Relaxed surfaces of CrPt2 (Cmmm)

Miller indices refer to the conventional cell with roughly a = 11.8 Å, b = 3.9 Å, c = 3.8 Å. A slab's termination, or an adsorbate's site, needn't be the most stable one. Unless it was free, the lattice is the bulk crystal's, which may come from another functional.

A (311) slab with H added as an adsorbate (8 Cr, 1 H and 16 Pt atoms, net moment 0.1 μB), relaxed in RPBE with the first 12 atoms held:
25
Lattice="5.5436 0 0 1.3526 7.2272 0 0 0 21.133" pbc="T T F"
Pt 2.723 1.548 5.915
Cr 1.339 3.938 5.926
Pt 4.046 3.941 5.931
Pt 2.651 6.304 5.943
Cr 5.442 6.377 5.917
Pt 5.457 1.587 5.957
Cr 2.725 4.779 8.118
Pt 1.358 2.407 8.245
Cr 4.125 2.415 8.165
Pt 5.496 4.768 8.169
Pt 4.102 7.224 8.231
Pt 6.874 7.208 8.189
Pt 2.786 3.23 10.409
Pt 1.393 5.629 10.4
Pt 4.163 5.645 10.441
Cr 1.412 0.851 10.505
Pt 4.185 0.861 10.464
Cr 5.558 3.22 10.468
Cr 2.791 1.677 12.699
Pt 5.629 1.669 12.695
Pt 4.19 4.047 12.725
Cr 5.585 6.522 12.699
Pt 2.845 6.559 12.687
Pt 1.445 4.068 12.76
H 5.59 4.443 13.774

A (311) slab with H added as an adsorbate (8 Cr, 1 H and 16 Pt atoms, net moment 0.2 μB), relaxed in RPBE with the first 12 atoms held:
25
Lattice="5.5436 0 0 1.3526 7.2272 0 0 0 21.133" pbc="T T F"
Pt 2.723 1.548 5.915
Cr 1.339 3.938 5.926
Pt 4.046 3.941 5.931
Pt 2.651 6.304 5.943
Cr 5.442 6.377 5.917
Pt 5.457 1.587 5.957
Cr 2.725 4.779 8.118
Pt 1.358 2.407 8.245
Cr 4.125 2.415 8.165
Pt 5.496 4.768 8.169
Pt 4.102 7.224 8.231
Pt 6.874 7.208 8.189
Pt 2.798 3.232 10.393
Cr 5.573 3.218 10.449
Pt 1.396 5.634 10.409
Cr 1.422 0.852 10.499
Pt 4.193 0.862 10.46
Pt 4.169 5.651 10.454
Cr 2.813 1.682 12.697
Pt 5.645 1.686 12.689
Pt 4.256 4.027 12.728
Cr 5.6 6.509 12.712
Pt 2.85 6.585 12.718
Pt 1.385 4.066 12.77
H 2.799 4.828 13.566

A (311) slab with H added as an adsorbate (8 Cr, 1 H and 16 Pt atoms, net moment 0.1 μB), relaxed in RPBE with the first 12 atoms held:
25
Lattice="5.5436 0 0 1.3526 7.2272 0 0 0 21.133" pbc="T T F"
Pt 2.723 1.548 5.915
Cr 1.339 3.938 5.926
Pt 4.046 3.941 5.931
Pt 2.651 6.304 5.943
Cr 5.442 6.377 5.917
Pt 5.457 1.587 5.957
Cr 2.725 4.779 8.118
Pt 1.358 2.407 8.245
Cr 4.125 2.415 8.165
Pt 5.496 4.768 8.169
Pt 4.102 7.224 8.231
Pt 6.874 7.208 8.189
Pt 2.812 3.23 10.385
Pt 1.417 5.631 10.394
Cr 1.428 0.85 10.522
Pt 4.2 0.86 10.463
Cr 5.585 3.225 10.468
Pt 4.196 5.62 10.474
Cr 2.805 1.693 12.705
Pt 5.653 1.688 12.693
Pt 1.402 4.093 12.707
Cr 5.601 6.496 12.702
Pt 2.846 6.559 12.685
Pt 4.185 4.063 12.775
H 4.278 3.603 14.289

A (311) slab (8 Cr and 16 Pt atoms), relaxed in RPBE with the first 12 atoms held:
24
Lattice="5.5436 0 0 1.3526 7.2272 0 0 0 21.133" pbc="T T F"
Pt 2.723 1.548 5.915
Cr 1.339 3.938 5.926
Pt 4.046 3.941 5.931
Pt 2.651 6.304 5.943
Cr 5.442 6.377 5.917
Pt 5.457 1.587 5.957
Cr 2.725 4.779 8.118
Pt 1.358 2.407 8.245
Cr 4.125 2.415 8.165
Pt 5.496 4.768 8.169
Pt 4.102 7.224 8.231
Pt 6.874 7.208 8.189
Pt 2.792 3.227 10.387
Pt 1.397 5.634 10.398
Pt 4.168 5.653 10.442
Cr 1.424 0.852 10.511
Pt 4.196 0.864 10.466
Cr 5.566 3.219 10.469
Cr 2.809 1.703 12.709
Pt 5.648 1.697 12.701
Pt 1.426 4.09 12.715
Pt 4.236 4.051 12.676
Cr 5.603 6.486 12.718
Pt 2.849 6.561 12.688
